Relaxed structures from a DFT study of N on O's site in a stack of amorphous Ta2O5 between TiN(001) electrodes with 5.2 more O per nm²

They can include metastable forms and reference structures, such as a clean host or a free molecule. Learned potentials proposed many of the starting structures, and made any amorphous part.

A periodic cell (N66O111Ta40Ti65), relaxed in r2SCAN:
282
Lattice="10.79 0 0 0 10.79 0 -1.1909 1.031 29.9205" pbc="T T T"
Ti 9.657 1.358 0.037
Ti 10.453 7.917 0.015
Ti 7.134 2.92 0.096
Ti 0.609 3.798 0.094
Ti 6.357 7.151 0.088
Ti 1.337 10.44 0.104
N 2.619 4.222 0.219
N 8.412 7.521 0.244
N 7.568 0.878 0.297
N 0.974 1.734 0.292
N 5.068 2.533 0.26
N 9.236 3.353 0.299
N 6.777 5.02 0.281
N 0.104 5.889 0.252
N 4.235 6.738 0.256
N 1.8 8.393 0.285
N 5.948 9.225 0.281
N 10.074 10.024 0.298
N 3.422 0.101 0.388
Ti 5.513 0.487 0.39
N 5.512 0.487 2.329
N 9.667 1.315 2.322
N 7.162 2.967 2.297
Ti 9.24 3.401 2.341
N 0.537 3.811 2.293
Ti 2.619 4.218 2.317
N 4.677 4.64 2.298
Ti 6.762 5.057 2.316
N 8.83 5.459 2.319
Ti 0.113 5.884 2.316
N 2.187 6.294 2.305
Ti 4.242 6.698 2.307
N 6.339 7.115 2.291
Ti 8.423 7.524 2.329
N 10.489 7.946 2.3
Ti 1.795 8.357 2.33
N 3.852 8.785 2.332
N 8.002 9.606 2.318
Ti 10.079 10.019 2.345
N 1.349 10.441 2.311
Ti 7.636 0.893 2.382
Ti 0.956 1.74 2.355
N 3.019 2.155 2.375
Ti 5.054 2.61 2.369
Ti 5.923 9.15 2.374
Ti 3.387 10.866 2.393
Ti 5.524 0.485 4.427
Ti 7.167 2.983 4.439
Ti 0.523 3.817 4.449
N 2.608 4.224 4.432
Ti 8.825 5.456 4.449
N 0.107 5.877 4.435
N 4.267 6.705 4.444
Ti 6.348 7.118 4.433
N 1.771 8.366 4.437
Ti 1.353 10.436 4.45
N 7.59 0.899 4.487
Ti 9.648 1.322 4.455
N 0.941 1.729 4.458
Ti 3.025 2.153 4.516
N 5.099 2.565 4.474
N 9.242 3.391 4.464
Ti 4.687 4.638 4.451
N 6.754 5.047 4.471
Ti 2.183 6.289 4.471
N 8.409 7.533 4.455
Ti 10.473 7.938 4.466
Ti 3.855 8.778 4.477
N 5.929 9.192 4.466
Ti 8.001 9.609 4.457
N 10.068 10.029 4.461
N 3.433 10.856 4.478
Ti 2.628 4.233 6.546
Ti 0.072 5.866 6.542
Ti 1.768 8.379 6.53
N 5.521 0.487 6.588
Ti 7.605 0.902 6.612
N 9.649 1.321 6.617
Ti 0.897 1.705 6.554
N 3.026 2.141 6.633
Ti 5.155 2.58 6.59
N 7.175 2.982 6.601
Ti 9.207 3.395 6.603
N 0.527 3.805 6.578
N 4.695 4.628 6.604
Ti 6.759 5.06 6.647
N 8.816 5.465 6.585
N 2.187 6.29 6.595
Ti 4.308 6.679 6.556
N 6.339 7.116 6.594
Ti 8.374 7.516 6.598
N 10.472 7.954 6.592
N 3.853 8.771 6.586
Ti 5.944 9.2 6.581
N 8 9.614 6.609
Ti 10.059 10.05 6.566
N 1.353 10.441 6.588
Ti 3.439 10.848 6.562
N 0.964 1.714 8.61
Ti 3.015 2.132 8.624
N 9.28 3.419 8.624
N 2.616 4.205 8.579
N 0.091 5.881 8.611
N 8.393 7.526 8.646
N 1.754 8.351 8.571
N 5.915 9.197 8.594
N 3.436 10.871 8.625
N 7.602 0.887 8.693
N 5.094 2.547 8.672
N 6.745 5.09 8.722
N 4.26 6.678 8.651
Ti -0.272 7.965 8.729
Ti 3.824 8.733 8.733
N 10.067 10.061 8.665
Ti 0.526 3.833 8.792
Ti 2.189 6.28 8.753
Ti 1.344 10.445 8.933
Ti 5.515 0.469 8.979
Ti 9.712 1.322 9.034
Ti 7.231 3.006 9.025
Ti 8.002 9.621 8.973
Ti 4.616 4.572 9.06
Ti 6.284 7.137 9.056
Ti 8.846 5.535 9.158
O 3.641 8.833 10.533
O 0.628 3.742 10.57
O 2.172 6.137 10.642
O -0.293 7.995 10.567
O 7.769 9.512 10.747
O 1.614 10.45 10.688
O 5.251 11.021 10.71
O 10.059 1.496 10.814
N 7.527 3.13 10.762
O 4.263 4.269 10.798
O 6.171 7.45 10.8
O 9.02 5.843 10.909
O 3.213 1.709 11.241
Ta 3.444 10.467 11.434
Ta 0.231 2.605 12.068
Ta 9.875 7.247 12.111
Ta 6.69 8.788 12.212
Ta 3.938 3.088 12.374
Ta 2.205 5.702 12.401
O 5.735 2.8 12.583
Ta 7.577 3.499 12.603
O 1.944 3.708 12.692
O 4.768 9.518 12.678
O 9.608 3.516 12.78
O 8.178 7.761 12.846
O 0.387 6.053 12.865
O 2.907 7.291 13.011
O -0.063 8.755 12.979
O 0.786 1.134 13.163
O 6.923 5.19 13.181
O 2.565 10.053 13.197
O 7.084 10.338 13.249
O 4.042 4.985 13.328
O 5.634 7.585 13.634
O 7.801 2.185 13.982
Ta 0.645 10.158 13.976
O 3.768 2.021 14.078
Ta 3.788 8.592 14.139
O 9.541 10.705 14.159
Ta 5.596 5.774 14.456
Ta 7.877 11.262 14.719
O 1.717 8.513 14.932
O 5.637 3.969 15.331
O 4.186 6.912 15.44
O 4.253 9.78 15.554
O 6.025 1.052 15.727
Ta 4.579 2.436 15.68
O 7.036 6.32 15.787
O 9.726 7.932 15.784
O 7.223 9.669 15.799
O 0.555 10.481 15.881
O 3.119 3.548 16.209
O 0.988 5.818 16.221
O 8.895 1.061 16.511
Ta 0.833 7.65 16.46
Ta 7.977 8.056 16.499
O 0.596 2.708 16.601
Ta 0.102 1.045 17.143
Ta 5.391 10.3 17.061
O 5.74 8.38 17.234
O 4.178 1.34 17.347
Ta 1.772 4.304 17.304
O 2.527 8.019 17.331
O 7.623 3.316 17.468
O 5.299 5.437 17.498
Ta 4.136 7.008 17.527
Ta 7.101 5.125 17.713
O 8.392 6.547 17.861
O 2.888 5.59 18.035
O 8.53 8.988 18.007
O 6.742 11.158 18.227
O 1.562 11.262 18.22
Ta 8.078 1.655 18.313
O 0.11 7.785 18.262
O 4.12 10.081 18.628
O 9.877 1.225 18.782
O 2.495 2.964 18.758
O 0.447 4.395 18.758
Ta 3.128 1.091 19.145
O 4.552 7.519 19.264
Ta 9.344 7.771 19.383
O 7 5.122 19.53
O 7.981 2.419 20.067
O 7.39 7.956 20.163
O 4.665 1.314 20.348
Ta 1.19 3.614 20.301
Ta 3.653 8.833 20.32
O 9.196 6.272 20.461
O 2.547 10.418 20.655
O 1.872 1.827 20.755
O 9.639 9.061 20.801
O 2.384 4.811 20.959
O 2.723 7.486 21.148
O 7.071 10.64 21.129
O -0.464 3.433 21.232
Ta 7.211 6.288 21.181
O 5.334 5.98 21.392
O 4.84 9.246 21.635
Ta 8.499 3.082 21.798
Ta 8.064 9.231 21.843
Ta 5.63 0.889 21.974
O 7.921 4.774 22.228
Ta 3.566 5.914 22.166
O 6.682 2.318 22.339
Ta 2.062 11.52 22.441
O 7.44 7.593 22.636
O 3.974 1.443 22.921
O 3.98 4.334 23.142
O 0.405 11.041 23.073
O 1.808 5.941 23.225
O 9.145 2.15 23.308
O 1.796 2.431 23.328
O 8.775 10.103 23.327
O 4.201 7.275 23.399
O 2.845 9.964 23.442
O 5.825 10.415 23.531
Ta 4.45 9.123 23.766
Ta 3.334 2.958 24.351
Ta 9.687 11.476 24.393
Ta 1.387 5.9 24.971
O 0.457 7.623 25.008
O 5.156 3.046 25.28
O 2.441 4.254 25.353
O -0.256 5.044 25.449
O 0.283 1.364 25.567
O 4.625 8.749 25.612
O 3.01 1.462 25.674
O 8.341 1.22 25.756
O 7.864 4.261 25.864
O 9.567 9.989 25.862
O 5.492 5.923 25.971
O 2.657 6.881 26.021
O 1.329 9.832 26.312
Ta 6.081 4.178 26.364
O 9.212 7.207 26.414
Ta -0.07 8.565 26.526
Ta 9.16 5.419 26.723
Ta 4.34 7.197 26.733
Ta 1.672 11.671 26.816
Ta 8.793 11.193 27.408
O 1.886 2.518 28.04
O 0.792 7.618 28.044
O 5.846 3.737 28.132
O 3.694 5.864 28.128
O 7.634 6.001 28.058
O 7.078 10.707 28.105
O -0.073 11.459 28.136
O 8.551 2.189 28.194
O -0.635 4.828 28.182
O 5.046 8.154 28.196
O 9.363 9.249 28.153
O 2.723 10.543 28.19
Ti 1.854 3.063 29.712
Ti 7.615 6.39 29.766
Ti 1.006 7.403 29.807
Ti 2.687 9.927 29.826
Ti 3.479 5.663 29.857
Ti 6.785 10.661 29.904

A periodic cell (N66O111Ta40Ti65), relaxed in r2SCAN:
282
Lattice="10.79 0 0 0 10.79 0 -1.1909 1.031 29.9205" pbc="T T T"
Ti 9.617 1.376 0.038
Ti 10.418 7.935 0.016
Ti 7.098 2.938 0.093
Ti 0.578 3.819 0.107
Ti 6.322 7.171 0.093
Ti 1.303 10.458 0.113
N 2.585 4.24 0.224
N 8.375 7.542 0.25
N 7.532 0.9 0.303
N 0.939 1.754 0.292
N 5.032 2.553 0.274
N 9.192 3.37 0.305
N 6.743 5.039 0.298
N 0.064 5.908 0.255
N 4.2 6.759 0.265
N 1.763 8.413 0.287
N 5.914 9.244 0.289
N 10.037 10.045 0.297
N 3.385 0.122 0.393
Ti 5.478 0.506 0.402
N 5.473 0.509 2.343
N 9.628 1.337 2.32
N 7.121 2.989 2.324
Ti 9.209 3.421 2.345
N 0.496 3.832 2.294
Ti 2.571 4.241 2.327
N 4.639 4.662 2.309
Ti 6.73 5.08 2.336
N 8.791 5.478 2.332
Ti 0.064 5.903 2.319
N 2.146 6.315 2.307
Ti 4.209 6.721 2.313
N 6.3 7.138 2.299
Ti 8.377 7.555 2.337
N 10.448 7.97 2.306
Ti 1.761 8.377 2.337
N 3.813 8.808 2.337
N 7.963 9.629 2.325
Ti 10.042 10.041 2.337
N 1.308 10.463 2.312
Ti 3.343 0.101 2.397
Ti 7.597 0.909 2.389
Ti 0.913 1.76 2.35
N 2.979 2.176 2.387
Ti 5.015 2.629 2.381
Ti 5.88 9.171 2.384
Ti 5.487 0.511 4.44
Ti 9.598 1.342 4.445
Ti 0.482 3.832 4.443
N 2.564 4.245 4.435
N 0.066 5.898 4.439
N 4.22 6.731 4.447
Ti 6.307 7.146 4.448
N 1.724 8.394 4.437
Ti 1.296 10.463 4.446
N 7.547 0.925 4.503
N 0.898 1.752 4.473
Ti 2.99 2.168 4.532
N 5.054 2.589 4.48
Ti 7.127 2.996 4.484
N 9.197 3.412 4.478
Ti 4.629 4.659 4.458
N 6.711 5.074 4.478
Ti 8.795 5.482 4.463
Ti 2.129 6.32 4.471
N 8.368 7.556 4.461
Ti 10.433 7.963 4.47
Ti 3.802 8.811 4.487
N 5.889 9.218 4.474
Ti 7.969 9.644 4.465
N 10.025 10.054 4.472
N 3.389 10.88 4.486
Ti 2.572 4.254 6.536
Ti 0.015 5.864 6.544
Ti 1.717 8.414 6.524
N 5.476 0.518 6.601
N 9.609 1.345 6.556
Ti 0.839 1.733 6.616
N 2.984 2.167 6.633
Ti 5.083 2.616 6.573
Ti 9.198 3.394 6.638
N 0.485 3.822 6.59
N 4.638 4.66 6.6
Ti 6.71 5.109 6.581
N 8.771 5.488 6.59
N 2.134 6.318 6.579
Ti 4.263 6.702 6.553
N 6.293 7.147 6.615
Ti 8.332 7.55 6.589
N 10.43 7.971 6.585
N 3.803 8.799 6.588
Ti 5.892 9.219 6.586
N 7.96 9.64 6.624
Ti 10.017 10.106 6.625
N 1.303 10.472 6.595
Ti 3.39 10.879 6.575
Ti 7.584 0.921 6.655
N 7.121 3.02 6.689
N 0.992 1.763 8.619
Ti 3.011 2.147 8.623
N 9.25 3.488 8.641
N 2.554 4.241 8.589
N 0.049 5.886 8.608
N 1.697 8.403 8.561
N 5.866 9.226 8.601
N 10.03 9.995 8.645
N 3.384 10.893 8.639
N 7.519 0.908 8.707
Ti 2.105 6.329 8.715
N 4.201 6.703 8.651
N 8.354 7.549 8.658
Ti -0.307 7.98 8.715
Ti 3.754 8.768 8.714
N 5.039 2.627 8.752
Ti 6.973 3.156 8.824
N 6.668 5.106 8.806
Ti 0.549 3.807 8.855
Ti 8.01 9.601 8.948
Ti 5.486 0.444 8.992
Ti 6.244 7.154 9.039
Ti 1.233 10.522 8.978
Ti 4.463 4.676 9.133
Ti 8.855 5.56 9.163
Ti 9.115 1.778 9.719
O 3.609 8.819 10.531
N 7.857 2.814 10.644
O 0.644 3.674 10.642
O 2.07 6.31 10.563
O -0.308 7.973 10.575
O 7.769 9.534 10.734
O 1.604 10.468 10.718
O 5.233 11.02 10.727
O 6.167 7.448 10.793
O 3.936 4.502 10.925
O 9.042 5.758 10.929
O 10.189 1.385 11.156
O 3.215 1.704 11.28
Ta 3.451 10.429 11.442
Ta 9.974 7.179 12.112
O 5.823 2.917 12.222
Ta 2.384 5.653 12.234
Ta 6.753 8.739 12.202
Ta 0.37 2.602 12.257
Ta 4 3.041 12.39
Ta 7.714 3.41 12.502
O 4.81 9.444 12.664
O 2.049 3.71 12.784
O 0.556 6.003 12.766
O 8.25 7.715 12.8
O 9.701 3.509 12.913
O 3.067 7.193 12.955
O -0.013 8.704 13.015
O 7.059 5.066 13.193
O 2.61 9.997 13.206
O 7.131 10.296 13.249
O 0.943 1.155 13.383
O 4.23 4.913 13.403
O 5.743 7.523 13.637
O 7.726 2.14 13.873
O 4.031 2.001 14.036
Ta 0.711 10.101 14.009
Ta 3.849 8.528 14.145
O 9.61 10.733 14.128
Ta 5.706 5.723 14.418
Ta 7.928 11.215 14.702
O 1.824 8.439 14.907
O 5.78 3.941 15.431
O 4.283 6.879 15.447
O 4.348 9.739 15.535
Ta 4.706 2.433 15.722
O 6.119 1.011 15.754
O 7.134 6.271 15.818
O 9.794 7.867 15.769
O 7.33 9.621 15.763
O 0.563 10.308 15.927
O 3.174 3.478 16.152
O 1.037 5.78 16.22
O 8.951 1.034 16.486
Ta 0.895 7.615 16.457
Ta 8.055 8.01 16.498
O 0.667 2.631 16.567
Ta 0.159 0.974 17.122
Ta 5.455 10.259 17.072
O 5.823 8.357 17.238
Ta 1.828 4.251 17.265
O 2.592 7.979 17.323
O 4.276 1.338 17.368
O 7.702 3.271 17.481
O 5.376 5.412 17.548
Ta 4.204 6.967 17.515
Ta 7.18 5.088 17.695
O 8.474 6.51 17.877
O 2.957 5.532 17.982
O 8.613 8.955 17.997
O 6.819 11.1 18.229
O 1.639 11.228 18.181
Ta 8.146 1.607 18.308
O 0.184 7.739 18.26
O 4.173 10.059 18.614
O 2.552 2.937 18.736
O 0.498 4.352 18.712
O 9.954 1.178 18.759
Ta 3.184 1.074 19.141
O 4.596 7.505 19.253
Ta 9.413 7.734 19.384
O 7.088 5.085 19.525
O 8.043 2.351 20.064
O 7.446 7.921 20.145
O 4.707 1.287 20.349
Ta 1.226 3.593 20.275
Ta 3.689 8.81 20.311
O 9.263 6.255 20.483
O 2.584 10.399 20.636
O 1.911 1.809 20.734
O 9.687 9.046 20.788
O 2.411 4.794 20.943
O 2.755 7.465 21.133
O 7.088 10.598 21.14
O -0.426 3.415 21.205
Ta 7.248 6.256 21.161
O 5.367 5.955 21.382
O 4.861 9.228 21.638
Ta 8.538 3.058 21.787
Ta 8.11 9.198 21.83
Ta 5.659 0.862 21.985
O 7.955 4.748 22.219
Ta 3.595 5.895 22.161
O 6.72 2.289 22.327
Ta 2.084 11.501 22.427
O 7.482 7.567 22.62
O 3.991 1.428 22.914
O 3.993 4.319 23.14
O 0.425 11.032 23.062
O 1.828 5.942 23.214
O 9.178 2.142 23.301
O 1.81 2.414 23.309
O 8.802 10.083 23.318
O 4.229 7.255 23.392
O 2.857 9.946 23.43
O 5.831 10.402 23.551
Ta 4.461 9.105 23.767
Ta 3.331 2.945 24.35
Ta 9.702 11.46 24.39
Ta 1.379 5.9 24.956
O 0.451 7.625 25.009
O 5.152 3.043 25.284
O 2.428 4.247 25.334
O -0.267 5.051 25.446
O 0.291 1.36 25.554
O 4.608 8.735 25.615
O 8.351 1.228 25.744
O 3.006 1.461 25.681
O 7.852 4.264 25.871
O 9.558 9.991 25.863
O 5.47 5.919 25.98
O 2.643 6.868 26.019
O 1.318 9.835 26.321
Ta 6.07 4.178 26.369
O 9.198 7.214 26.415
Ta -0.081 8.566 26.528
Ta 9.149 5.426 26.722
Ta 4.319 7.191 26.747
Ta 1.664 11.676 26.825
Ta 8.775 11.207 27.406
O 1.867 2.532 28.039
O 5.811 3.75 28.139
O 3.666 5.876 28.145
O 7.608 6.013 28.058
O 0.769 7.628 28.051
O 7.054 10.725 28.102
O -0.097 11.478 28.131
O 8.516 2.202 28.192
O -0.66 4.843 28.188
O 5.021 8.164 28.203
O 9.336 9.264 28.154
O 2.703 10.557 28.201
Ti 1.82 3.083 29.711
Ti 7.578 6.408 29.764
Ti 0.973 7.424 29.819
Ti 2.652 9.944 29.839
Ti 3.441 5.679 29.877
Ti 6.749 10.679 29.898

A periodic cell (N66O111Ta40Ti65), relaxed in r2SCAN:
282
Lattice="10.79 0 0 0 10.79 0 -1.1909 1.031 29.9205" pbc="T T T"
Ti 9.645 1.337 0.036
Ti 10.446 7.904 0.017
Ti 7.12 2.904 0.112
Ti 0.592 3.781 0.098
Ti 6.337 7.134 0.102
Ti 1.326 10.422 0.112
N 2.607 4.204 0.221
N 0.088 5.869 0.247
N 8.398 7.503 0.243
N 7.557 0.858 0.289
N 0.959 1.717 0.293
N 5.051 2.517 0.265
N 9.223 3.338 0.293
N 6.759 5.003 0.285
N 4.224 6.719 0.261
N 1.785 8.376 0.285
N 5.934 9.207 0.279
N 10.058 10.007 0.291
N 3.405 0.082 0.39
Ti 5.496 0.462 0.387
N 5.497 0.469 2.332
N 9.649 1.295 2.324
N 7.146 2.944 2.29
Ti 9.228 3.378 2.33
N 0.522 3.791 2.292
Ti 2.606 4.197 2.32
N 4.661 4.621 2.317
Ti 6.749 5.031 2.321
N 8.814 5.439 2.314
Ti 0.089 5.869 2.315
N 2.171 6.275 2.304
Ti 4.228 6.678 2.306
N 6.324 7.095 2.295
Ti 8.407 7.498 2.308
N 10.47 7.925 2.296
Ti 1.78 8.342 2.335
N 3.837 8.765 2.333
N 7.987 9.585 2.322
Ti 10.058 9.994 2.346
N 1.331 10.421 2.311
Ti 7.614 0.88 2.364
Ti 0.944 1.716 2.354
N 3.002 2.136 2.375
Ti 5.035 2.583 2.364
Ti 5.907 9.139 2.378
Ti 3.374 10.851 2.395
Ti 5.52 0.463 4.425
Ti 7.159 2.947 4.419
Ti 0.502 3.791 4.444
N 2.583 4.205 4.421
Ti 8.809 5.425 4.444
N 0.088 5.855 4.438
N 4.251 6.69 4.43
Ti 6.347 7.103 4.431
N 1.747 8.346 4.437
Ti 1.322 10.418 4.447
N 7.575 0.874 4.487
Ti 9.624 1.299 4.454
N 0.92 1.708 4.46
Ti 3.002 2.135 4.522
N 5.084 2.542 4.479
N 9.225 3.369 4.469
Ti 4.664 4.618 4.504
N 6.737 5.021 4.484
Ti 2.157 6.268 4.464
N 8.391 7.51 4.456
Ti 10.439 7.918 4.46
Ti 3.836 8.754 4.485
N 5.914 9.17 4.464
Ti 7.99 9.591 4.461
N 10.049 10.007 4.466
N 3.415 10.835 4.48
N 7.163 2.952 6.539
Ti 2.57 4.217 6.515
Ti 4.295 6.707 6.524
Ti 1.735 8.36 6.519
N 5.51 0.462 6.601
N 9.631 1.296 6.631
Ti 0.878 1.672 6.562
N 3.005 2.119 6.628
Ti 5.172 2.527 6.608
N 0.514 3.786 6.566
N 4.664 4.617 6.615
Ti 6.785 4.995 6.611
N 8.795 5.437 6.56
Ti 0.026 5.85 6.553
N 2.168 6.281 6.581
N 6.325 7.083 6.596
N 10.441 7.924 6.604
N 3.83 8.761 6.579
Ti 5.942 9.183 6.558
N 7.986 9.587 6.587
Ti 10.035 10.009 6.578
N 1.325 10.418 6.59
Ti 3.401 10.818 6.559
Ti 7.595 0.918 6.69
Ti 9.179 3.386 6.664
Ti 8.344 7.466 6.694
N 0.936 1.675 8.621
Ti 2.981 2.08 8.612
N 9.404 3.357 8.599
N 2.569 4.2 8.57
N 0.155 5.868 8.602
N 4.251 6.714 8.631
N 8.329 7.58 8.633
N 1.716 8.332 8.587
N 5.899 9.177 8.601
N 3.403 10.852 8.63
N 7.589 0.763 8.663
N 5.027 2.497 8.665
Ti 4.508 4.712 8.662
Ti 2.161 6.308 8.743
Ti -0.295 7.853 8.747
Ti 3.8 8.716 8.695
N 10.044 10.044 8.671
Ti 0.577 3.877 8.776
Ti 5.554 0.399 8.89
N 6.624 4.996 8.923
Ti 9.664 1.343 8.983
Ti 8.028 9.587 8.968
Ti 1.301 10.407 8.956
Ti 6.282 7.161 9.101
Ti 8.492 4.831 9.608
Ti 6.098 3.298 10.148
O 3.656 8.835 10.532
O 0.596 3.77 10.596
O -0.321 7.973 10.589
N 7.897 3.475 10.746
O 4.48 4.223 10.654
O 2.244 6.107 10.666
O 1.624 10.474 10.707
O 5.272 11.073 10.665
O 10.008 1.499 10.836
O 6.187 7.465 10.843
O 7.786 9.534 10.776
O 9.024 5.823 11.137
O 3.241 1.77 11.19
Ta 3.49 10.47 11.378
Ta 0.25 2.547 12.011
O 5.924 2.867 12.119
Ta 9.859 7.23 12.136
Ta 6.742 8.841 12.215
Ta 3.965 3.134 12.31
Ta 2.23 5.75 12.426
O 2.075 3.734 12.631
Ta 7.764 3.594 12.692
O 4.81 9.561 12.662
O 9.72 3.47 12.923
O 0.441 6.114 12.925
O 8.199 7.835 12.914
O 2.995 7.315 13.015
O -0.058 8.83 12.995
O 0.927 1.165 13.134
O 2.613 10.072 13.184
O 4.161 5.001 13.266
O 7.038 5.186 13.305
O 7.108 10.416 13.253
O 5.666 7.619 13.656
O 4.101 2.085 13.935
O 7.652 2.275 14.025
Ta 0.689 10.188 13.956
Ta 3.81 8.66 14.129
O 9.594 10.902 14.108
Ta 5.611 5.86 14.493
Ta 7.909 0.512 14.72
O 1.775 8.548 14.926
O 5.654 4.028 15.407
O 4.211 6.915 15.461
O 4.299 9.818 15.558
Ta 4.655 2.478 15.686
O 6.063 1.071 15.781
O 7.055 6.359 15.804
O 9.756 7.936 15.78
O 7.309 9.69 15.759
O 0.523 10.441 15.883
O 3.079 3.471 16.097
O 1.017 5.843 16.202
Ta 0.861 7.679 16.45
O 8.906 1.085 16.516
Ta 8.013 8.082 16.501
O 0.59 2.705 16.581
Ta 0.117 1.036 17.133
Ta 5.408 10.332 17.098
O 5.774 8.419 17.238
Ta 1.785 4.295 17.252
O 2.554 8.03 17.338
O 4.226 1.395 17.367
O 7.654 3.321 17.488
Ta 4.167 7.031 17.547
O 5.362 5.486 17.566
Ta 7.155 5.137 17.751
O 2.94 5.565 17.95
O 8.44 6.557 17.868
O 8.563 9.005 18.011
O 1.601 11.288 18.189
Ta 8.108 1.658 18.33
O 0.143 7.8 18.252
O 6.777 11.151 18.253
O 4.13 10.113 18.625
O 2.514 2.996 18.724
O 0.475 4.425 18.71
O 9.909 1.214 18.78
Ta 3.149 1.132 19.144
O 4.555 7.554 19.279
Ta 9.381 7.782 19.389
O 7.072 5.108 19.564
O 8.021 2.413 20.08
O 7.421 7.957 20.162
O 4.682 1.335 20.347
Ta 1.207 3.656 20.273
Ta 3.64 8.867 20.334
O 9.243 6.299 20.484
O 2.54 10.456 20.641
O 1.902 1.879 20.741
O 9.663 9.092 20.789
O 2.405 4.852 20.929
O 7.075 10.645 21.136
O -0.44 3.47 21.21
Ta 7.237 6.305 21.204
O 2.725 7.518 21.16
O 5.361 6 21.395
O 4.829 9.292 21.64
Ta 8.529 3.103 21.809
Ta 8.09 9.25 21.838
Ta 5.64 0.908 21.983
O 7.952 4.794 22.249
Ta 3.582 5.929 22.174
O 6.708 2.331 22.334
Ta 2.062 11.551 22.435
O 7.464 7.617 22.642
O 3.988 1.473 22.917
O 0.406 11.069 23.049
O 3.986 4.354 23.143
O 1.823 5.954 23.218
O 9.174 2.178 23.313
O 1.803 2.451 23.329
O 8.789 10.122 23.322
O 4.215 7.304 23.39
O 2.844 10.001 23.443
O 5.825 10.439 23.546
Ta 4.446 9.153 23.776
Ta 3.341 2.968 24.365
Ta 9.693 11.49 24.407
Ta 1.383 5.912 24.964
O 0.447 7.626 25.003
O 5.157 3.065 25.284
O 2.445 4.268 25.352
O -0.252 5.043 25.442
O 0.296 1.36 25.562
O 4.612 8.764 25.617
O 3.01 1.471 25.677
O 8.349 1.224 25.753
O 7.865 4.255 25.866
O 9.569 9.989 25.86
O 5.494 5.938 25.975
O 2.652 6.89 26.014
O 1.328 9.826 26.312
Ta 6.084 4.191 26.378
O 9.214 7.2 26.419
Ta -0.074 8.561 26.533
Ta 9.163 5.41 26.722
Ta 4.335 7.204 26.735
Ta 1.679 11.663 26.827
Ta 8.791 11.181 27.412
O 1.88 2.506 28.044
O 7.621 5.982 28.047
O 0.786 7.61 28.047
O 5.834 3.732 28.134
O 3.68 5.855 28.117
O 9.358 9.239 28.149
O 7.072 10.69 28.096
O -0.076 11.448 28.132
O 8.542 2.175 28.191
O -0.638 4.813 28.18
O 5.033 8.146 28.201
O 2.724 10.534 28.191
Ti 1.837 3.049 29.721
Ti 3.466 5.646 29.841
Ti 7.602 6.372 29.758
Ti 0.99 7.384 29.814
Ti 2.672 9.909 29.828
Ti 6.771 10.644 29.895
